Relaxed structures from a DFT study of gaseous GaMe(OH2); name: aqua(methyl)gallium

They can include metastable forms and fragments. An ion may have rearranged or come apart. Learned potentials proposed many of the starting structures.

The neutral form of GaMe(OH2) (1 C, 1 Ga, 5 H and 1 O atoms, singlet), relaxed in ωB97X-D3(BJ):
8
pbc="F F F"
Ga 0.267 -0.502 -1.591
C 1.239 -0.031 0.15
H 0.937 -0.698 0.968
H 2.327 -0.109 0.045
H 1.017 1 0.458
O -1.73 -0.185 -0.135
H -2.534 0.167 -0.528
H -1.524 0.358 0.633

The cation of GaMe(OH2) (1 C, 1 Ga, 5 H and 1 O atoms, charge +1, doublet), relaxed in ωB97X-D3(BJ):
8
pbc="F F F"
Ga 0.184 -0.375 -1.224
C 1.374 0.013 0.332
H 1.085 -0.673 1.131
H 2.407 -0.147 0.028
H 1.201 1.054 0.612
O -1.738 -0.02 -0.429
H -2.565 -0.11 -0.923
H -1.947 0.258 0.474

The anion of GaMe(OH2) (1 C, 1 Ga, 5 H and 1 O atoms, charge -1, doublet), relaxed in ωB97X-D3(BJ):
8
pbc="F F F"
Ga -0.042 -0.047 -0.017
C 1.998 0.049 0.381
H 2.298 -0.552 1.248
H 2.615 -0.239 -0.479
H 2.23 1.099 0.613
O -3.446 -0.114 -0.646
H -2.721 0.049 -1.266
H -2.932 -0.245 0.164
